Relaxed point defects in KZrCuS3 (Cmcm)

Each is one defect in a periodic cell, named by the atoms that it adds and removes. Nearby atoms may have rearranged, and its site needn't be the most stable one. Unless it was free, the lattice is the bulk crystal's, which may come from another functional.

One S vacancy (Cu10K10S29Zr10, charge +2), loosely relaxed in r2SCAN:
59
Lattice="0 0 9.8083 -9.3812 -7.0556 0 9.3812 -7.0556 0" pbc="T T T"
Zr -1.918 -7.087 0.08
Zr 1.92 -7.088 0.078
S -1.872 -12.428 0.503
S 1.874 -12.428 0.502
S -3.756 -5.374 0.493
S 0.004 -5.394 0.519
S 3.751 -5.373 0.492
K -3.73 -10.489 2.341
K 0 -10.53 2.293
K 3.729 -10.486 2.341
S -5.644 -7.937 2.447
S 5.643 -7.938 2.446
Cu -7.51 -6.55 2.449
Cu -3.783 -6.54 2.427
Cu 3.783 -6.539 2.425
K -1.857 -3.436 2.366
K 1.86 -3.434 2.366
S 0 -0.874 2.448
S -1.898 -7.924 2.537
S 1.899 -7.924 2.537
Cu 0.001 -6.578 2.456
Cu 7.509 -6.552 2.45
S -3.876 -5.248 4.325
S 3.868 -5.248 4.324
S -1.863 -12.403 4.379
S 1.867 -12.401 4.378
S 0.005 -5.472 4.453
Zr 0.004 -14.096 4.878
Zr -5.749 -7.131 4.92
Zr 5.744 -7.127 4.918
Zr -2.148 -6.794 4.86
Zr 2.156 -6.789 4.858
S -3.69 -8.729 5.389
S 3.687 -8.73 5.391
S -1.852 -1.748 5.429
S 1.854 -1.749 5.43
S 0 -13.248 7.342
S -5.641 -6.203 7.34
S -1.919 -6.215 7.33
S 1.919 -6.216 7.329
S 5.641 -6.202 7.339
Cu -7.51 -7.573 7.352
Cu -3.799 -7.596 7.351
Cu 3.798 -7.595 7.352
Cu 7.509 -7.572 7.351
K -3.769 -3.611 7.384
K 0.002 -3.642 7.397
K 3.766 -3.612 7.384
K -1.917 -10.713 7.469
K 1.917 -10.715 7.469
Cu 0 -7.231 7.696
S -3.761 -8.784 9.293
S 0.003 -8.784 9.279
S 3.757 -8.784 9.293
S -1.87 -1.731 9.274
S 1.872 -1.73 9.276
Zr -5.658 -7.09 9.796
Zr 5.657 -7.089 9.795
Zr 0.001 -0.02 9.792

One K vacancy (Cu10K9S30Zr10, charge -1), relaxed in r2SCAN:
59
Lattice="0 0 9.8083 -9.3812 -7.0556 0 9.3812 -7.0556 0" pbc="T T T"
Zr -5.632 -7.06 0.003
Zr 5.636 -7.061 0.004
Zr -1.87 -7.048 0.002
Zr 1.873 -7.047 0.011
Zr -0.001 -0.004 0.008
S -1.873 -12.437 0.504
S 1.868 -12.439 0.503
S -3.774 -5.341 0.519
S -0.004 -5.318 0.505
S 3.775 -5.341 0.519
K -3.55 -10.488 2.444
K 3.547 -10.487 2.445
S -5.62 -7.955 2.448
S 5.62 -7.957 2.447
S -1.849 -7.89 2.447
S 1.849 -7.891 2.447
Cu -7.512 -6.562 2.446
Cu 7.511 -6.561 2.446
Cu -3.751 -6.55 2.449
Cu -0.002 -6.498 2.45
Cu 3.749 -6.55 2.448
K -1.908 -3.45 2.444
K 1.906 -3.452 2.445
S -0.001 -0.903 2.45
S -1.875 -12.44 4.388
S 1.875 -12.44 4.387
S -3.779 -5.338 4.375
S -0.003 -5.319 4.393
S 3.775 -5.338 4.376
Zr -5.634 -7.061 4.893
Zr 5.629 -7.06 4.895
Zr -1.878 -7.045 4.887
Zr 1.873 -7.044 4.894
Zr -0.001 0 4.89
S -3.74 -8.763 5.422
S 3.735 -8.76 5.424
S -0.002 -8.722 5.426
S -1.883 -1.722 5.427
S 1.883 -1.723 5.429
S -0.002 -13.245 7.355
K -1.866 -10.66 7.35
K 1.862 -10.658 7.353
Cu -7.503 -7.566 7.356
Cu -3.745 -7.558 7.353
Cu 3.742 -7.558 7.355
Cu 7.501 -7.566 7.354
Cu -0.002 -7.521 7.352
S -5.63 -6.187 7.351
S -1.89 -6.152 7.352
S 1.887 -6.152 7.351
S 5.627 -6.188 7.352
K -3.771 -3.608 7.352
K -0.002 -3.607 7.352
K 3.769 -3.61 7.353
S -3.738 -8.763 9.283
S 3.736 -8.765 9.286
S -0.003 -8.725 9.276
S -1.885 -1.727 9.278
S 1.88 -1.725 9.28

One Cu vacancy (Cu9K10S30Zr10, charge -1), loosely relaxed in r2SCAN:
59
Lattice="0 0 9.8083 -9.3812 -7.0556 0 9.3812 -7.0556 0" pbc="T T T"
Zr -5.609 -7.066 0
Zr 5.622 -7.067 0
Zr 0.002 0 0.002
Zr -1.836 -7.022 0.052
Zr 1.845 -7.025 0.053
S -1.874 -12.404 0.519
S 1.873 -12.408 0.519
S 0 -5.368 0.509
S -3.776 -5.337 0.518
S 3.781 -5.34 0.518
K -3.732 -10.473 2.449
K 3.735 -10.474 2.448
K 0.001 -10.432 2.448
S -5.639 -7.94 2.451
S -1.891 -7.903 2.456
S 1.895 -7.903 2.454
S 5.643 -7.94 2.452
Cu -7.509 -6.551 2.451
Cu -3.755 -6.549 2.452
Cu 3.757 -6.549 2.452
Cu 7.509 -6.549 2.451
K -1.841 -3.507 2.454
K 1.845 -3.509 2.455
S 0.001 -0.883 2.451
S -1.875 -12.404 4.383
S 1.873 -12.409 4.384
S 0 -5.378 4.396
S -3.778 -5.336 4.384
S 3.783 -5.339 4.386
Zr -5.607 -7.065 4.905
Zr 5.621 -7.065 4.906
Zr -1.839 -7.015 4.866
Zr 1.847 -7.018 4.868
Zr 0.001 -0.001 4.901
S -3.746 -8.759 5.418
S -0.001 -8.759 5.416
S 3.749 -8.754 5.417
S -1.874 -1.711 5.425
S 1.876 -1.707 5.423
S 0.001 -13.235 7.355
K -1.88 -10.655 7.358
K 1.883 -10.651 7.359
Cu -7.508 -7.564 7.356
Cu -3.759 -7.562 7.356
Cu -0.001 -7.56 7.353
Cu 3.757 -7.562 7.356
Cu 7.508 -7.565 7.356
S -5.63 -6.181 7.356
S -1.882 -6.188 7.356
S 1.882 -6.189 7.354
S 5.632 -6.181 7.356
K 0 -3.675 7.354
K -3.751 -3.611 7.356
K 3.75 -3.612 7.357
S -3.749 -8.761 9.294
S -0.002 -8.759 9.294
S 3.754 -8.757 9.296
S -1.873 -1.713 9.286
S 1.875 -1.709 9.287

One Zr vacancy (Cu10K10S30Zr9, charge -4), relaxed in r2SCAN:
59
Lattice="0 0 9.8083 -9.3812 -7.0556 0 9.3812 -7.0556 0" pbc="T T T"
S 0.001 -5.352 0.535
S -3.679 -5.347 0.548
S 3.682 -5.345 0.547
S -2.096 -12.297 0.582
S 2.097 -12.298 0.582
K 0.001 -10.642 2.249
K -1.837 -3.325 2.323
K 1.839 -3.326 2.322
Cu -7.483 -6.555 2.442
Cu 7.49 -6.553 2.442
K -3.797 -10.5 2.456
K 3.799 -10.5 2.454
S -1.84 -7.98 2.462
S 1.841 -7.98 2.462
S -5.595 -7.935 2.471
S 5.599 -7.933 2.47
Cu -3.679 -6.585 2.455
Cu 0 -6.553 2.456
Cu 3.681 -6.584 2.454
S 0.002 -0.819 2.518
S -1.924 -12.379 4.382
S 1.926 -12.379 4.381
S -3.715 -5.341 4.36
S 0.001 -5.332 4.367
S 3.716 -5.34 4.36
Zr -5.666 -7.055 4.901
Zr -1.877 -7.054 4.9
Zr 1.879 -7.054 4.9
Zr 5.667 -7.055 4.899
Zr 0.001 0.001 4.899
S -3.714 -8.768 5.44
S 0.002 -8.776 5.434
S 3.716 -8.768 5.441
S -1.924 -1.73 5.418
S 1.926 -1.73 5.418
S 0.002 -13.291 7.277
Cu 0 -7.556 7.347
S -5.595 -6.176 7.329
S 5.598 -6.177 7.328
S -1.84 -6.13 7.339
S 1.841 -6.13 7.338
K -3.797 -3.609 7.342
K 3.798 -3.611 7.34
Cu -7.485 -7.556 7.359
Cu 7.491 -7.557 7.359
Cu -3.679 -7.526 7.35
Cu 3.68 -7.526 7.351
K -1.838 -10.784 7.475
K 1.839 -10.784 7.474
K 0.001 -3.469 7.548
S -2.096 -1.814 9.217
S 2.1 -1.815 9.217
S -3.679 -8.767 9.254
S 0.002 -8.759 9.266
S 3.68 -8.765 9.255
Zr -5.783 -7.056 9.804
Zr -1.924 -7.057 9.804
Zr 1.927 -7.054 9.805
Zr 5.786 -7.055 9.803

One Zr vacancy (Cu10K10S30Zr9, charge -3, atomic moments summing to 0.9 μB), relaxed in r2SCAN:
59
Lattice="0 0 9.8083 -9.3812 -7.0556 0 9.3812 -7.0556 0" pbc="T T T"
S 0 -5.356 0.533
S -3.69 -5.348 0.549
S 3.692 -5.346 0.549
S -2.088 -12.298 0.579
S 2.09 -12.299 0.579
K 0.001 -10.627 2.254
K -1.837 -3.347 2.326
K 1.839 -3.349 2.327
Cu -7.494 -6.553 2.429
Cu 7.5 -6.553 2.428
K -3.796 -10.497 2.456
K 3.8 -10.496 2.454
S -1.845 -7.975 2.462
S 1.847 -7.975 2.461
S -5.61 -7.931 2.472
S 5.613 -7.929 2.47
Cu -3.687 -6.589 2.455
Cu 0.001 -6.558 2.455
Cu 3.689 -6.588 2.454
S 0.002 -0.803 2.504
S -1.915 -12.386 4.381
S 1.919 -12.385 4.38
S -3.72 -5.344 4.363
S 0 -5.336 4.368
S 3.722 -5.343 4.362
Zr -5.652 -7.055 4.9
Zr -1.873 -7.055 4.9
Zr 1.875 -7.055 4.9
Zr 5.653 -7.054 4.899
Zr 0.001 0 4.898
S -3.72 -8.765 5.439
S 0.001 -8.772 5.433
S 3.722 -8.765 5.438
S -1.916 -1.722 5.417
S 1.918 -1.723 5.42
S 0 -13.307 7.292
Cu 0 -7.551 7.348
Cu 3.689 -7.522 7.35
S -5.611 -6.181 7.329
S 5.612 -6.18 7.327
S -1.846 -6.135 7.339
S 1.847 -6.135 7.338
K -3.796 -3.613 7.342
K 3.797 -3.614 7.34
Cu -7.498 -7.557 7.374
Cu 7.499 -7.557 7.372
Cu -3.687 -7.522 7.35
K -1.836 -10.761 7.469
K 1.838 -10.762 7.47
K 0.001 -3.483 7.544
S -2.088 -1.812 9.22
S 2.091 -1.814 9.22
S -3.689 -8.766 9.252
S 0.002 -8.756 9.268
S 3.692 -8.765 9.252
Zr -5.776 -7.056 9.804
Zr -1.924 -7.057 9.804
Zr 1.927 -7.054 9.804
Zr 5.779 -7.055 9.804

One interstitial S atom (Cu10K10S31Zr10, charge -2), relaxed in r2SCAN:
61
Lattice="0 0 9.8083 -9.3812 -7.0556 0 9.3812 -7.0556 0" pbc="T T T"
Zr 1.908 -6.593 0.002
S -1.866 -12.365 0.545
S -3.772 -5.309 0.534
S 1.871 -12.263 0.562
S -0.391 -5.425 0.703
S 4.217 -5.466 0.762
K -0.015 -10.481 2.402
K 3.747 -10.486 2.408
S -5.667 -7.893 2.434
S 1.865 -7.905 2.374
Cu -3.764 -6.558 2.439
Cu 7.505 -6.562 2.446
S 0.029 -0.839 2.441
K -3.779 -10.489 2.546
S 5.72 -8.079 2.499
S -1.956 -8.034 2.473
Cu -0.082 -6.668 2.545
Cu -7.51 -6.482 2.451
K -1.84 -3.463 2.526
Cu 3.837 -6.733 2.559
K 1.868 -3.43 2.726
S -1.922 -12.414 4.371
S 1.865 -12.336 4.372
S -0.01 -5.413 4.417
S 3.768 -5.436 4.408
S -3.727 -5.344 4.36
Zr -0.009 -14.059 4.876
Zr 1.872 -7.171 4.863
Zr 5.645 -7.152 4.884
Zr -1.895 -7.121 4.863
Zr -5.639 -6.993 4.861
S -0.043 -8.863 5.384
S 3.772 -8.867 5.413
S -3.819 -8.758 5.441
S -1.801 -1.732 5.448
S 1.874 -1.644 5.451
S 1.87 -6.327 7.233
K 3.756 -3.666 7.215
S -0.053 -13.098 7.305
Cu -0.083 -7.619 7.293
Cu 3.816 -7.62 7.332
Cu -7.509 -7.317 7.251
S -1.905 -6.212 7.323
S 5.66 -6.242 7.34
S -5.597 -6.031 7.3
K 0.028 -3.663 7.348
K 1.854 -10.601 7.434
Cu 7.591 -7.567 7.363
Cu -3.837 -7.529 7.359
K -1.946 -10.625 7.47
K -3.698 -3.57 7.453
S 1.861 -1.402 9.168
S -3.903 -8.767 9.266
S 0.047 -8.701 9.282
S 3.681 -8.724 9.301
S -1.714 -1.737 9.281
S 1.992 -4.182 9.61
Zr -1.883 -7.177 9.732
Zr -0.006 -13.985 9.79
Zr 5.635 -7.229 9.752
Zr -5.649 -6.935 9.77

One interstitial K atom (Cu10K11S30Zr10, charge +1), relaxed in r2SCAN:
61
Lattice="0 0 9.8083 -9.3812 -7.0556 0 9.3812 -7.0556 0" pbc="T T T"
S -1.947 -12.359 0.528
S 1.865 -12.259 0.535
S -0.044 -5.439 0.467
S 3.772 -5.434 0.466
S -3.702 -5.307 0.528
K 1.857 -3.329 1.045
K -3.788 -10.49 2.42
K -0.047 -10.46 2.42
K 3.78 -10.462 2.42
S -1.912 -7.957 2.429
S 1.868 -7.956 2.427
S 5.645 -7.951 2.426
S -5.693 -7.894 2.427
Cu -3.77 -6.556 2.434
Cu -0.019 -6.58 2.433
Cu 3.741 -6.573 2.434
Cu 7.507 -6.554 2.436
Cu -7.516 -6.466 2.433
K -1.866 -3.437 2.424
S 0.044 -0.838 2.427
K 1.862 -3.332 3.797
S -1.948 -12.355 4.329
S 1.866 -12.254 4.321
S -3.701 -5.303 4.329
S -0.043 -5.436 4.391
S 3.774 -5.433 4.393
Zr -0.015 -13.924 4.872
Zr 1.868 -7.166 4.89
Zr -1.923 -7.115 4.891
Zr 5.658 -7.114 4.88
Zr -5.633 -6.868 4.887
S -0.037 -8.808 5.415
S 3.772 -8.806 5.414
S -3.876 -8.715 5.41
S -1.775 -1.658 5.408
S -7.517 -8.426 5.676
S -0.132 -12.967 7.329
K -2.011 -10.568 7.336
K 1.866 -10.582 7.328
Cu -0.009 -7.578 7.342
Cu 3.748 -7.577 7.342
Cu -3.826 -7.505 7.341
Cu 7.558 -7.503 7.337
Cu -7.511 -6.97 7.339
S -1.889 -6.214 7.332
S 1.869 -6.21 7.331
S 5.625 -6.209 7.329
S -5.513 -5.912 7.331
K -0.036 -3.617 7.328
K 3.768 -3.612 7.33
K -3.635 -3.514 7.326
S -7.516 -8.434 8.986
S -0.037 -8.814 9.256
S 3.772 -8.812 9.255
S -3.876 -8.72 9.261
S -1.774 -1.662 9.257
Zr -0.013 -13.92 9.763
Zr 1.87 -7.165 9.762
Zr -1.921 -7.116 9.774
Zr 5.659 -7.11 9.764
Zr -5.633 -6.87 9.779

One interstitial Cu atom (Cu11K10S30Zr10, charge +1), loosely relaxed in r2SCAN:
61
Lattice="0 0 9.8083 -9.3812 -7.0556 0 9.3812 -7.0556 0" pbc="T T T"
Zr -5.597 -7.089 0.022
Zr 1.878 -7.076 0.006
Zr -0.032 -0.034 0.022
S 1.875 -12.489 0.505
S -1.859 -12.427 0.508
S -3.77 -5.373 0.509
S 0.007 -5.265 0.511
S 3.747 -5.264 0.512
K -3.701 -10.475 2.447
K 3.738 -10.496 2.45
S -1.838 -7.882 2.441
S 5.59 -7.882 2.44
Cu 0.024 -6.486 2.446
Cu 3.728 -6.485 2.446
K -1.928 -3.421 2.448
K 0.015 -10.497 2.45
S -5.612 -7.954 2.466
S 1.876 -7.884 2.459
Cu -7.505 -6.587 2.457
Cu -3.755 -6.552 2.454
Cu 7.507 -6.552 2.453
S -0.016 -0.899 2.465
K 1.876 -3.359 2.844
S -1.864 -12.4 4.383
S 1.878 -12.422 4.384
S -3.766 -5.343 4.384
S -0.016 -5.328 4.398
S 3.766 -5.326 4.398
Zr -5.616 -7.049 4.906
Zr -1.88 -7.045 4.899
Zr 1.877 -7.03 4.92
Zr 5.628 -7.044 4.899
Zr 9.37 -7.048 4.906
S -3.722 -8.751 5.412
S 0.01 -8.728 5.435
S 3.742 -8.73 5.437
S -1.908 -1.693 5.411
S 1.877 -1.692 5.462
K -0.103 -3.593 7.158
K 3.853 -3.594 7.159
K 1.875 -10.678 7.346
S 0.026 -13.294 7.384
K -1.823 -10.691 7.355
Cu -7.505 -7.649 7.434
Cu -3.746 -7.568 7.358
Cu 7.497 -7.566 7.357
Cu 0.014 -7.518 7.363
Cu 3.739 -7.518 7.364
S -5.656 -6.239 7.383
S -1.889 -6.168 7.359
S 5.641 -6.167 7.359
S 1.876 -6.111 7.379
K -3.806 -3.634 7.356
S -3.717 -8.784 9.286
S 0.012 -8.74 9.285
S 3.741 -8.741 9.285
S 1.877 -1.869 9.336
S -1.912 -1.727 9.285
Cu 1.876 -4.115 9.722
Zr -1.889 -7.067 9.78
Zr 5.641 -7.067 9.78

One interstitial Zr atom (Cu10K10S30Zr11, charge +4), loosely relaxed in r2SCAN:
61
Lattice="0 0 9.8083 -9.3812 -7.0556 0 9.3812 -7.0556 0" pbc="T T T"
S -1.989 -12.357 0.463
S 1.876 -12.247 0.469
S -3.638 -5.302 0.463
S 0.149 -5.461 0.604
S 3.611 -5.458 0.601
K -0.097 -10.553 2.434
K 3.851 -10.553 2.434
S -2.043 -8.087 2.439
S 1.879 -8.087 2.443
S 5.797 -8.088 2.438
S -5.587 -7.655 2.431
Cu -3.613 -6.413 2.44
Cu -0.716 -6.411 2.444
Cu 4.494 -6.391 2.44
Cu 7.364 -6.412 2.44
Cu -7.505 -6.336 2.437
Zr 1.884 -5.728 2.447
K 1.873 -2.71 2.358
S -0.043 -0.598 2.431
K -3.891 -10.421 2.461
K -1.735 -3.372 2.464
S 0.152 -5.467 4.285
S 3.611 -5.468 4.286
S -1.988 -12.358 4.413
S 1.876 -12.245 4.398
S -3.639 -5.305 4.414
Zr 0.046 -13.963 4.894
Zr -2.036 -7.176 4.925
Zr 5.792 -7.176 4.924
Zr -5.676 -6.908 4.893
Zr 1.876 -7.471 5.123
S -0.075 -8.91 5.423
S 3.831 -8.908 5.422
S -3.86 -8.765 5.415
S -1.766 -1.711 5.415
S 1.876 -1.599 5.396
S -0.033 -13.163 7.334
K 1.877 -10.767 7.345
K -1.997 -10.728 7.342
Cu -0.014 -7.686 7.35
Cu 3.767 -7.686 7.349
Cu -3.778 -7.574 7.347
Cu 7.532 -7.575 7.346
Cu -7.505 -7.445 7.328
S -1.838 -6.275 7.344
S 1.877 -6.296 7.343
S 5.592 -6.275 7.343
S -5.595 -6.108 7.333
K -3.629 -3.673 7.341
K 0.042 -3.601 7.325
K 3.71 -3.6 7.325
S -0.072 -8.906 9.274
S 3.828 -8.906 9.273
S -3.86 -8.768 9.273
S -1.766 -1.713 9.272
S 1.877 -1.588 9.253
Zr 1.877 -7.459 9.57
Zr 0.04 -13.958 9.774
Zr -2.036 -7.176 9.761
Zr 5.792 -7.177 9.759
Zr -5.668 -6.902 9.774

One interstitial Zr atom (Cu10K10S30Zr11, charge +3, atomic moments summing to 0.7 μB), loosely relaxed in r2SCAN:
61
Lattice="0 0 9.8083 -9.3812 -7.0556 0 9.3812 -7.0556 0" pbc="T T T"
S -1.979 -12.357 0.463
S 1.876 -12.254 0.474
S -3.647 -5.301 0.463
S 0.138 -5.465 0.607
S 3.622 -5.466 0.606
K -0.096 -10.545 2.445
K 3.848 -10.546 2.446
S -2.048 -8.08 2.437
S 1.877 -8.124 2.407
S 5.802 -8.084 2.437
S -5.588 -7.674 2.433
Cu -7.505 -6.352 2.438
Cu -3.629 -6.412 2.439
Cu 4.498 -6.389 2.449
Cu 7.379 -6.414 2.439
K 1.875 -2.737 2.363
S -0.041 -0.618 2.433
K -3.875 -10.43 2.453
Cu -0.727 -6.4 2.45
Zr 1.882 -5.728 2.504
K -1.751 -3.38 2.454
S 0.091 -5.433 4.301
S 3.67 -5.433 4.303
S -1.972 -12.363 4.413
S 1.876 -12.26 4.397
S -3.655 -5.307 4.414
Zr 0.03 -13.97 4.897
Zr -2 -7.18 4.935
Zr 5.757 -7.181 4.935
Zr -5.659 -6.913 4.897
Zr 1.877 -7.436 4.988
S -0.093 -8.903 5.421
S 3.848 -8.903 5.42
S -3.856 -8.764 5.424
S -1.768 -1.71 5.425
S 1.877 -1.602 5.402
S -0.025 -13.159 7.339
K -1.989 -10.717 7.333
K 1.877 -10.725 7.318
Cu -0.011 -7.683 7.344
Cu 3.764 -7.684 7.344
Cu -3.778 -7.563 7.349
Cu 7.532 -7.563 7.348
Cu -7.505 -7.45 7.336
S -1.842 -6.259 7.348
S 1.877 -6.329 7.338
S 5.597 -6.259 7.348
S -5.602 -6.103 7.339
K -3.638 -3.661 7.332
K 0.055 -3.631 7.329
K 3.697 -3.63 7.328
S -0.082 -8.909 9.264
S 3.838 -8.909 9.265
S -3.855 -8.762 9.271
S -1.77 -1.708 9.269
S 1.878 -1.595 9.26
Zr 1.877 -7.449 9.597
Zr 0.032 -13.964 9.778
Zr -2.007 -7.17 9.757
Zr 5.763 -7.172 9.756
Zr -5.659 -6.907 9.778

S in place of one K atom (Cu10K9S31Zr10, charge +1), loosely relaxed in r2SCAN:
60
Lattice="0 0 9.8083 -9.3812 -7.0556 0 9.3812 -7.0556 0" pbc="T T T"
Zr -5.555 -7.009 0.012
Zr 1.808 -6.982 0.025
S 1.863 -12.482 0.477
S -1.744 -12.405 0.519
S -3.755 -5.312 0.522
S 0 -5.281 0.504
S 3.81 -5.347 0.504
S -1.149 -11.517 2.445
K 3.482 -10.496 2.443
S -5.628 -7.89 2.449
S -1.845 -7.873 2.449
S 1.831 -7.865 2.449
S 5.619 -7.905 2.447
Cu -7.54 -6.556 2.448
Cu 7.461 -6.582 2.45
Cu -0.006 -6.462 2.449
Cu 3.715 -6.522 2.45
K 1.899 -3.45 2.445
K -1.927 -3.435 2.447
S 0.006 -0.917 2.446
K -3.893 -10.33 2.468
Cu -3.742 -6.527 2.451
S 1.864 -12.48 4.417
S -1.746 -12.406 4.377
S -3.757 -5.31 4.377
S 0.001 -5.281 4.393
S 3.807 -5.347 4.395
Zr 5.518 -7.157 4.944
Zr -5.555 -7.009 4.887
Zr -1.865 -7.048 4.888
Zr 1.809 -6.983 4.881
Zr 0.159 -0.174 4.938
S -3.712 -8.752 5.42
S 3.728 -8.762 5.434
S 0.018 -8.713 5.421
S 1.965 -1.781 5.434
S -1.885 -1.704 5.409
S 0.028 -13.287 7.351
K 1.859 -10.672 7.351
K -1.822 -10.573 7.358
Cu -7.492 -7.612 7.354
Cu -3.74 -7.552 7.356
Cu 7.506 -7.561 7.356
Cu 0.008 -7.517 7.355
Cu 3.776 -7.539 7.354
S -5.623 -6.194 7.353
S -1.88 -6.155 7.353
S 5.659 -6.164 7.352
S 1.895 -6.148 7.354
K -3.751 -3.626 7.356
K -0.004 -3.627 7.352
K 3.815 -3.626 7.354
S -3.713 -8.756 9.289
S 3.727 -8.763 9.273
S 0.02 -8.713 9.289
S 1.966 -1.782 9.274
S -1.884 -1.705 9.297
Zr 5.518 -7.156 9.758
Zr -1.867 -7.049 9.807
Zr 0.154 -0.171 9.755

S in place of one K atom (Cu10K9S31Zr10, charge -1), loosely relaxed in r2SCAN:
60
Lattice="0 0 9.8083 -9.3812 -7.0556 0 9.3812 -7.0556 0" pbc="T T T"
Zr 5.513 -7.171 0.019
Zr -1.905 -7.049 0.011
Zr 1.798 -7.033 0.038
Zr -0.067 -13.869 0.124
S 2.041 -12.408 0.532
S 3.727 -5.365 0.54
S -3.739 -5.343 0.53
S -0.007 -5.306 0.527
S -1.003 -11.889 1.439
K -1.899 -3.437 2.443
K 3.584 -10.481 2.514
S -5.584 -7.954 2.474
S -1.836 -7.891 2.464
S 1.844 -7.901 2.473
S 5.679 -7.868 2.472
Cu -7.471 -6.575 2.459
Cu -3.715 -6.534 2.465
Cu 0.01 -6.488 2.466
Cu 3.727 -6.546 2.476
K 1.925 -3.438 2.461
S 0.037 -0.915 2.502
K -3.598 -10.487 2.567
Cu 7.566 -6.564 2.652
S 1.867 -12.451 4.409
S -3.769 -5.322 4.392
S 0.018 -5.292 4.4
S 3.799 -5.348 4.411
S -1.875 -12.487 4.586
Zr -5.617 -7.05 4.898
Zr -1.854 -7.012 4.887
Zr 1.892 -7.018 4.908
Zr 5.653 -7.089 4.973
Zr 0.055 -0.057 4.98
S 3.737 -8.778 5.444
S -3.731 -8.734 5.427
S 0.026 -8.688 5.419
S -1.877 -1.768 5.469
S 1.926 -1.759 5.457
K -1.804 -10.553 7.074
S 0.052 -13.283 7.394
K 1.853 -10.675 7.357
Cu -7.434 -7.601 7.379
Cu 3.729 -7.57 7.371
Cu 7.52 -7.602 7.376
Cu -3.721 -7.539 7.364
Cu 0.012 -7.508 7.36
S -5.616 -6.186 7.365
S 5.609 -6.221 7.386
S -1.875 -6.137 7.364
S 1.893 -6.144 7.376
K -3.754 -3.615 7.418
K 0.011 -3.59 7.443
K 3.779 -3.607 7.435
S -3.706 -8.77 9.282
S 3.688 -8.801 9.297
S -0.007 -8.73 9.273
S -1.863 -1.644 9.365
S 1.822 -1.649 9.359
S -2.207 -12.222 9.609
Zr -5.65 -7.103 9.802

S in place of one K atom (Cu10K9S31Zr10, charge -3), loosely relaxed in r2SCAN:
60
Lattice="0 0 9.8083 -9.3812 -7.0556 0 9.3812 -7.0556 0" pbc="T T T"
Zr -5.665 -7.061 0.011
Zr 5.665 -7.069 0.009
Zr -1.885 -6.967 0.02
Zr 1.884 -6.965 0.027
S -1.795 -12.572 0.495
S 1.784 -12.572 0.497
S -3.852 -5.287 0.496
S 3.853 -5.294 0.495
S 0 -5.215 0.485
K -3.156 -10.482 2.442
K 3.213 -10.488 2.441
S 0.043 -10.393 2.43
S -5.567 -7.97 2.449
S 5.568 -7.973 2.446
S 1.833 -7.754 2.448
S -1.842 -7.735 2.448
Cu -7.528 -6.681 2.446
Cu 7.527 -6.68 2.447
Cu 3.755 -6.454 2.447
Cu -3.767 -6.447 2.448
Cu 0.003 -6.354 2.446
K 2.014 -3.466 2.45
S 0 -1.06 2.441
K -2.008 -3.468 2.452
S -1.799 -12.573 4.397
S 1.793 -12.569 4.392
S -3.855 -5.297 4.405
S 3.853 -5.299 4.4
S 0 -5.225 4.411
Zr -5.666 -7.058 4.876
Zr 5.66 -7.069 4.877
Zr -1.881 -6.974 4.901
Zr 1.883 -6.971 4.893
Zr 0.006 -0.175 4.891
S -3.705 -8.737 5.431
S 3.695 -8.743 5.431
S -0.003 -8.647 5.42
S -1.934 -1.835 5.435
S 1.939 -1.837 5.437
S -0.001 -13.368 7.346
Cu -0.005 -7.423 7.347
S -5.683 -6.205 7.348
K -3.857 -3.603 7.347
K 3.852 -3.608 7.35
K -1.818 -10.646 7.362
K 1.807 -10.638 7.36
Cu -7.492 -7.671 7.353
Cu 7.49 -7.669 7.352
Cu -3.736 -7.517 7.353
Cu 3.73 -7.524 7.354
S 5.676 -6.211 7.351
S -1.916 -6.071 7.351
S 1.914 -6.076 7.352
K -0.001 -3.609 7.351
S -3.698 -8.738 9.275
S 3.696 -8.738 9.28
S -0.004 -8.634 9.291
S -1.94 -1.84 9.267
S 1.938 -1.838 9.269
Zr 0.001 -0.173 9.778

S in place of one K atom (Cu10K9S31Zr10, charge -2, atomic moments summing to 0.6 μB), relaxed in r2SCAN:
60
Lattice="0 0 9.8083 -9.3812 -7.0556 0 9.3812 -7.0556 0" pbc="T T T"
Zr -5.633 -7.088 0.003
Zr 5.632 -7.095 0.001
Zr -1.864 -6.966 0.009
Zr 1.862 -6.973 0.012
S -1.837 -12.549 0.489
S 1.828 -12.548 0.489
S -3.835 -5.299 0.493
S 3.829 -5.312 0.501
S 0.002 -5.212 0.48
K -3.2 -10.459 2.447
K 3.26 -10.478 2.444
S 0.05 -10.419 2.437
S -5.562 -7.982 2.446
S 5.568 -7.991 2.446
S -1.845 -7.72 2.448
S 1.833 -7.748 2.448
Cu -7.508 -6.652 2.449
Cu 7.508 -6.651 2.449
Cu -3.785 -6.456 2.447
Cu 3.775 -6.486 2.447
Cu 0.006 -6.342 2.446
K 2 -3.454 2.45
S 0 -1.007 2.443
K -1.986 -3.458 2.451
S -1.83 -12.553 4.407
S 1.822 -12.552 4.406
S -3.84 -5.298 4.399
S 3.832 -5.313 4.392
S 0.002 -5.218 4.414
Zr -5.639 -7.086 4.881
Zr 5.636 -7.094 4.881
Zr -1.87 -6.966 4.903
Zr 1.867 -6.972 4.9
Zr 0.003 -0.143 4.893
S -3.681 -8.756 5.433
S 3.676 -8.757 5.433
S -0.006 -8.645 5.445
S -1.923 -1.826 5.434
S 1.923 -1.827 5.433
S -0.001 -13.354 7.35
S -5.658 -6.229 7.35
K -3.852 -3.608 7.349
K 0 -3.605 7.348
K 3.843 -3.613 7.349
K -1.824 -10.677 7.352
K 1.811 -10.676 7.351
Cu -7.494 -7.663 7.353
Cu 7.49 -7.661 7.353
Cu -3.717 -7.534 7.353
Cu 3.716 -7.537 7.353
Cu -0.006 -7.415 7.352
S 5.654 -6.229 7.35
S -1.915 -6.067 7.352
S 1.909 -6.076 7.352
S -3.679 -8.752 9.276
S 3.676 -8.755 9.275
S -0.007 -8.643 9.263
S -1.919 -1.822 9.273
S 1.918 -1.823 9.274
Zr 0.002 -0.131 9.795
